Relaxed structures: Cmce LaOS(201) on F-43m InP(100)

2 cells of LaOS(201) on 6 of InP(100), with [010] along [001]; the film is strained by −0.4% and −0.7% in the plane and +0.5% along its normal. The learned potential PET-MAD placed the film on the substrate, for up to three pairs of terminations. DFT then relaxed up to 6 Å on each side of the interface, with the rest of the substrate held and the rest of the film rigid, and the same atoms of each slab alone.

The interface (48 In, 36 La, 36 O, 48 P and 36 S atoms), relaxed in r2SCAN+rVV10:
204
Lattice="4.162 4.162 0 -12.4861 12.4861 0 0 0 56" pbc="T T F"
In -0.001 0.005 6.539
In -4.163 4.167 6.539
In -8.325 8.329 6.539
P 0.001 2.387 6.746
P 0.001 5.946 6.744
P -4.161 6.549 6.746
P -4.161 10.108 6.744
P -8.323 10.711 6.746
P -8.323 14.27 6.744
In 2.082 2.08 8.299
In -2.08 6.242 8.299
In 2.078 6.243 8.3
In -6.242 10.404 8.299
In -2.084 10.405 8.3
In -6.246 14.567 8.3
P -2.088 4.161 9.787
P 2.088 4.16 9.788
P -6.25 8.323 9.787
P -2.074 8.322 9.788
P -10.412 12.485 9.787
P -6.236 12.485 9.788
In 0 0 11.251
In -4.162 4.162 11.251
In 0 4.162 11.251
In -8.324 8.324 11.251
In -4.162 8.324 11.251
In -8.324 12.486 11.251
P 0 2.081 12.723
P -4.162 6.243 12.723
P 0 6.243 12.723
P -8.324 10.405 12.723
P -4.162 10.405 12.723
P -8.324 14.567 12.723
In -2.081 2.081 14.194
In 2.081 2.081 14.194
In -6.243 6.243 14.194
In -2.081 6.243 14.194
In -10.405 10.405 14.194
In -6.243 10.405 14.194
P -2.081 4.162 15.666
P 2.081 4.162 15.666
P -6.243 8.324 15.666
P -2.081 8.324 15.666
P -10.405 12.486 15.666
P -6.243 12.486 15.666
In 0 0 17.137
In -4.162 4.162 17.137
In 0 4.162 17.137
In -8.324 8.324 17.137
In -4.162 8.324 17.137
In -8.324 12.486 17.137
P 0 2.081 18.609
P -4.162 6.243 18.609
P 0 6.243 18.609
P -8.324 10.405 18.609
P -4.162 10.405 18.609
P -8.324 14.567 18.609
In -2.081 2.081 20.08
In 2.081 2.081 20.08
In -6.243 6.243 20.08
In -2.081 6.243 20.08
In -10.405 10.405 20.08
In -6.243 10.405 20.08
P -2.081 4.162 21.552
P 2.081 4.162 21.552
P -6.243 8.324 21.552
P -2.081 8.324 21.552
P -10.405 12.486 21.552
P -6.243 12.486 21.552
In 0 0 23.023
In -4.162 4.162 23.023
In 0 4.162 23.023
In -8.324 8.324 23.023
In -4.162 8.324 23.023
In -8.324 12.486 23.023
P -0.055 6.226 24.446
P 0.006 2.083 24.455
P -4.264 6.268 24.492
P -8.246 10.405 24.52
P -8.33 14.565 24.491
P -4.106 10.394 24.569
In 2.042 6.138 25.854
In -2.161 6.365 25.891
In -10.366 10.517 25.908
In 2.061 2.104 25.959
In -6.173 10.348 26.063
In -2.058 10.357 26.177
P -2.393 4.16 27.159
P -10.818 12.514 27.474
P -6.029 12.573 27.484
P 2.327 4.221 27.59
P -1.718 8.202 27.596
In -0.07 3.878 27.782
P -6.381 8.306 27.772
In -8.453 12.778 27.849
In -3.976 8.342 28.583
O -0.41 2.755 29.552
S -3.672 5.684 29.777
La -2.669 2.874 29.86
O -4.182 10.027 29.915
La -6.346 10.66 29.86
S -8.163 13.139 30.354
S -0.804 8.978 31.2
S -10.024 13.02 31.278
La 0.776 3.202 31.398
La -3.176 11.398 31.406
O 0.582 5.591 31.539
O -7.582 9.705 31.583
O -5.47 11.844 31.734
O -1.579 3.631 31.83
La -1.835 5.943 32.121
La -10.023 10.071 32.062
S -8.677 15.843 32.293
S -4.417 7.568 32.41
S 0.072 0.946 33.387
S -3.974 9.336 33.429
La 1.552 6.721 33.625
La -6.686 10.889 33.588
O -0.796 7.008 33.945
O -9.059 11.119 33.926
O -6.987 13.24 33.915
O -2.839 4.915 34.044
La -9.357 13.549 34.248
La -5.168 5.252 34.305
S 1.463 3.716 34.462
S -6.851 7.887 34.47
S -0.267 3.413 35.604
S -4.429 11.738 35.604
La -1.867 6.062 35.857
La -10.191 10.224 35.857
O -4.207 6.362 36.182
O -2.123 8.443 36.184
O -10.447 12.605 36.184
O -8.369 14.686 36.182
La -0.354 0.377 36.503
La -4.516 8.701 36.503
S 1.154 6.167 36.724
S -7.17 10.329 36.724
S -2.681 3.744 37.843
S -6.843 12.068 37.843
La -5.339 5.373 38.067
La -9.501 13.697 38.067
O 0.59 1.471 38.391
O 2.673 3.553 38.394
O -5.651 7.715 38.394
O -3.573 9.795 38.391
La 0.333 3.849 38.714
La -7.991 8.011 38.714
S -1.258 6.496 38.965
S -9.582 10.658 38.965
S -3.054 6.201 40.034
S -7.216 14.525 40.034
La -0.492 0.525 40.286
La -4.654 8.85 40.286
O -0.749 2.907 40.614
O 1.33 4.987 40.612
O -6.994 9.149 40.612
O -4.911 11.231 40.614
La -3.141 3.165 40.933
La -7.303 11.489 40.933
S -1.633 8.954 41.154
S -9.957 13.116 41.154
S -5.468 6.531 42.273
S -9.631 14.855 42.273
La 0.197 3.998 42.497
La -8.127 8.161 42.497
O -2.198 4.258 42.821
O -0.115 6.34 42.824
O -8.439 10.503 42.824
O -6.36 12.582 42.821
La -2.454 6.636 43.144
La -10.778 10.798 43.144
S 0.117 0.959 43.395
S -4.045 9.283 43.395
S 2.5 4.818 44.492
S -5.824 8.98 44.492
La -3.275 3.308 44.706
La -7.438 11.632 44.706
O -1.467 7.844 44.985
O -9.791 12.006 44.985
O -3.434 5.681 45.074
O -7.596 14.005 45.074
La -5.846 6.006 45.313
La -10.008 14.33 45.313
S -0.309 3.435 45.607
S -4.471 11.759 45.607
S 0.102 5.188 46.708
S -8.222 9.35 46.708
La -2.382 6.891 46.919
La -10.706 11.053 46.919
O -4.798 7.126 47.092
O -8.96 15.45 47.092
O -2.846 9.304 47.354
O -11.17 13.466 47.354
La 3.052 5.201 47.61
La -5.272 9.363 47.61
S -3.768 4.003 47.943
S -7.93 12.327 47.943
La -5.644 6.093 48.981
La -9.806 14.418 48.981
O 2.664 4.066 49.393
O -5.66 8.228 49.393
S -0.812 7.397 49.475
S -9.136 11.559 49.475

The strained slab of Cmce LaOS(201) alone (36 La, 36 O and 36 S atoms), relaxed in r2SCAN+rVV10:
108
Lattice="4.162 4.162 0 -12.4861 12.4861 0 0 0 33.6" pbc="T T F"
S -3.446 5.329 6.839
S -7.608 13.653 6.839
O -0.317 2.56 6.936
O -4.479 10.884 6.936
La -2.434 2.673 7.233
La -6.597 10.997 7.233
S -0.502 8.708 8.372
S -8.826 12.87 8.372
La 0.809 3.116 8.705
La -3.353 11.44 8.705
O 0.683 5.477 8.875
O -7.641 9.639 8.875
O -1.496 3.556 9.173
O -5.658 11.88 9.173
La -1.85 5.869 9.364
La -6.012 14.193 9.364
S -4.448 7.479 9.545
S -8.61 15.803 9.545
S 0.132 0.9 10.651
S -4.03 9.224 10.651
La 1.52 6.687 10.92
La -6.804 10.849 10.92
O -0.834 6.989 11.197
O -9.158 11.151 11.197
O -2.864 4.896 11.329
O -7.026 13.22 11.329
La -5.185 5.229 11.569
La -9.347 13.553 11.569
S 1.467 3.704 11.789
S -6.857 7.866 11.789
S -0.286 3.4 12.893
S -4.448 11.724 12.893
La -1.886 6.049 13.146
La -10.21 10.211 13.146
O -4.226 6.348 13.471
O -2.143 8.43 13.473
O -10.467 12.592 13.473
O -8.388 14.673 13.471
La 3.789 4.526 13.792
La -4.535 8.688 13.792
S 1.135 6.154 14.013
S -7.189 10.316 14.013
S -2.701 3.73 15.133
S -6.863 12.054 15.133
La -5.359 5.36 15.356
La -9.521 13.684 15.356
O 0.57 1.457 15.68
O 2.653 3.54 15.683
O -5.671 7.702 15.683
O -3.592 9.782 15.68
La 0.314 3.835 16.003
La -3.848 12.159 16.003
S -1.277 6.482 16.254
S -9.601 10.644 16.254
S -3.074 6.187 17.323
S -7.236 14.511 17.323
La -0.511 0.512 17.576
La -4.673 8.836 17.576
O -0.768 2.893 17.903
O 1.311 4.974 17.901
O -7.013 9.136 17.901
O -4.93 11.217 17.903
La 1.001 7.313 18.222
La -7.323 11.475 18.222
S -1.652 8.941 18.443
S -9.976 13.103 18.443
S -5.488 6.517 19.562
S -9.65 14.841 19.562
La 0.178 3.985 19.786
La -8.146 8.147 19.786
O -2.217 4.245 20.11
O -0.134 6.327 20.113
O -8.458 10.489 20.113
O -6.379 12.569 20.11
La -2.473 6.622 20.433
La -6.635 14.947 20.433
S 0.098 0.946 20.684
S -4.064 9.27 20.684
S 2.481 4.804 21.781
S -5.843 8.966 21.781
La -3.295 3.295 21.994
La -7.457 11.619 21.994
O -1.487 7.83 22.274
O -9.811 11.992 22.274
O -3.454 5.668 22.363
O -7.615 13.992 22.363
La -5.865 5.993 22.602
La -10.027 14.317 22.602
S -0.329 3.421 22.896
S -4.491 11.745 22.896
S 0.083 5.174 23.997
S -8.241 9.336 23.997
La -2.402 6.878 24.208
La -10.726 11.04 24.208
O -4.817 7.113 24.381
O -8.979 15.437 24.381
O -2.865 9.291 24.643
O -11.189 13.453 24.643
La 3.032 5.188 24.899
La -5.292 9.35 24.899
S -3.788 3.989 25.232
S -7.95 12.313 25.232
La -5.663 6.08 26.27
La -9.825 14.404 26.27
O 2.645 4.052 26.682
O -5.68 8.214 26.682
S -0.831 7.384 26.764
S -9.155 11.546 26.764

The interface (48 In, 36 La, 36 O, 48 P and 36 S atoms), relaxed in r2SCAN+rVV10:
204
Lattice="4.162 4.162 0 -12.4861 12.4861 0 0 0 57.6" pbc="T T F"
P 0.004 6.188 6.526
P -4.158 10.35 6.526
P -8.32 14.512 6.526
In -1.606 6.25 8.349
In -5.768 10.412 8.349
In -9.93 14.574 8.349
In 1.602 6.253 8.359
In -2.56 10.415 8.359
In -6.722 14.577 8.359
P -2.086 4.17 9.76
P 2.081 4.167 9.757
P -6.248 8.332 9.76
P -2.081 8.329 9.757
P -10.41 12.494 9.76
P -6.243 12.491 9.757
In -0.003 0.025 11.255
In -0.002 4.137 11.251
In -4.165 4.187 11.255
In -8.328 8.349 11.255
In -4.164 8.3 11.251
In -8.326 12.461 11.251
P 0 2.081 12.72
P -4.162 6.243 12.72
P 0 6.243 12.72
P -8.324 10.405 12.72
P -4.162 10.405 12.72
P -8.324 14.567 12.72
In -2.081 2.081 14.191
In 2.081 2.081 14.191
In -6.243 6.243 14.191
In -2.081 6.243 14.191
In -10.405 10.405 14.191
In -6.243 10.405 14.191
P -2.081 4.162 15.663
P 2.081 4.162 15.663
P -6.243 8.324 15.663
P -2.081 8.324 15.663
P -10.405 12.486 15.663
P -6.243 12.486 15.663
In 0 0 17.134
In -4.162 4.162 17.134
In 0 4.162 17.134
In -8.324 8.324 17.134
In -4.162 8.324 17.134
In -8.324 12.486 17.134
P 0 2.081 18.606
P -4.162 6.243 18.606
P 0 6.243 18.606
P -8.324 10.405 18.606
P -4.162 10.405 18.606
P -8.324 14.567 18.606
In -2.081 2.081 20.077
In 2.081 2.081 20.077
In -6.243 6.243 20.077
In -2.081 6.243 20.077
In -10.405 10.405 20.077
In -6.243 10.405 20.077
P -2.081 4.162 21.549
P 2.081 4.162 21.549
P -6.243 8.324 21.549
P -2.081 8.324 21.549
P -10.405 12.486 21.549
P -6.243 12.486 21.549
In 0 0 23.02
In -4.162 4.162 23.02
In 0 4.162 23.02
In -8.324 8.324 23.02
In -4.162 8.324 23.02
In -8.324 12.486 23.02
P 0 2.081 24.492
P -4.162 6.243 24.492
P 0 6.243 24.492
P -8.324 10.405 24.492
P -4.162 10.405 24.492
P -8.324 14.567 24.492
In -6.275 6.288 25.936
In -2.077 6.258 25.9
In -2.046 2.146 25.958
In 2.076 2.174 25.969
In -6.244 10.473 26.019
In -6.257 14.532 26.012
P -2.067 4.237 27.372
P -2.047 8.363 27.362
P -10.542 12.539 27.409
P 2.134 4.244 27.452
P -6.353 8.357 27.494
P -6.226 12.499 27.63
In -4.146 7.548 28.412
In 0.009 4.881 28.789
In 0.002 7.893 28.837
In -8.521 12.419 28.843
In -0.034 0.447 29.006
In -8.249 8.59 29.205
P -0.533 2.708 30.177
P -4.295 6.035 30.369
S -8.271 14.593 30.402
P -8.622 10.634 30.586
S -2.262 6.562 30.856
O -4.29 11.829 31.158
O -0.023 3.045 31.688
La -6.465 12.356 31.663
La -2.523 3.866 31.913
S -8.817 14.21 32.404
La -7.284 8.62 33.016
S -4.545 5.5 33.262
La 0.994 4.266 33.37
O 0.848 6.568 33.474
O -7.336 10.999 33.49
O -5.346 13.177 33.582
O -1.255 4.68 33.706
La -9.834 11.32 33.828
S -0.079 0.235 33.91
La -1.734 7.057 33.907
S -4.312 8.642 33.983
S -3.841 10.451 34.993
S 0.373 1.908 35.14
La -6.474 12.054 35.423
La -2.491 3.709 35.489
O -8.899 12.36 35.674
O -6.797 14.45 35.746
O -0.626 8.035 35.833
O -2.685 6.028 35.882
La -5.027 6.348 36.051
La -9.121 14.711 36.116
S -6.696 9.027 36.222
S 1.685 4.832 36.315
S -0.078 4.535 37.413
S -8.402 8.697 37.413
La -1.678 7.184 37.666
La -10.002 11.346 37.666
O -4.018 7.484 37.991
O -1.935 9.565 37.993
O -10.259 13.727 37.993
O -8.18 15.808 37.991
La -0.165 1.499 38.312
La -4.327 9.823 38.312
S -2.819 3.126 38.533
S -6.981 11.45 38.533
S -2.493 4.865 39.653
S -6.655 13.189 39.653
La -5.151 6.495 39.876
La -9.313 14.819 39.876
O 0.778 2.592 40.2
O 2.861 4.675 40.203
O -5.463 8.837 40.203
O -3.384 10.917 40.2
La 0.522 4.97 40.523
La -7.802 9.132 40.523
S -1.069 7.617 40.774
S -9.393 11.779 40.774
S -2.865 7.322 41.843
S -11.19 11.484 41.843
La -0.303 1.647 42.096
La -4.465 9.971 42.096
O -0.56 4.028 42.423
O 1.519 6.109 42.421
O -6.805 10.271 42.421
O -4.722 12.352 42.423
La -2.953 4.286 42.742
La -7.115 12.61 42.742
S -5.606 5.914 42.963
S -9.768 14.238 42.963
S 3.044 3.49 44.083
S -5.28 7.652 44.083
La 0.386 5.12 44.306
La -7.938 9.282 44.306
O -2.009 5.38 44.63
O 0.074 7.462 44.633
O -8.25 11.624 44.633
O -6.171 13.704 44.63
La -2.265 7.758 44.953
La -10.589 11.92 44.953
S 0.306 2.081 45.204
S -3.856 10.405 45.204
S -1.473 1.777 46.301
S -5.635 10.101 46.301
La -3.087 4.43 46.515
La -7.249 12.754 46.515
O -1.279 8.965 46.794
O -9.602 13.127 46.794
O -3.245 6.803 46.883
O -7.407 15.127 46.883
La 2.667 2.966 47.122
La -5.657 7.128 47.122
S -0.12 4.556 47.416
S -8.444 8.718 47.416
S 0.291 6.309 48.517
S -8.033 10.471 48.517
La -2.193 8.013 48.728
La -10.518 12.175 48.728
O 3.715 4.086 48.901
O -4.609 8.248 48.901
O 1.505 2.102 49.163
O -2.657 10.426 49.163
La -0.921 2.16 49.419
La -5.083 10.485 49.419
S -3.579 5.124 49.752
S -7.742 13.448 49.752
La 2.869 3.053 50.791
La -5.455 7.215 50.791
O 2.853 5.187 51.202
O -5.471 9.349 51.202
S -0.623 8.519 51.284
S -8.947 12.681 51.284
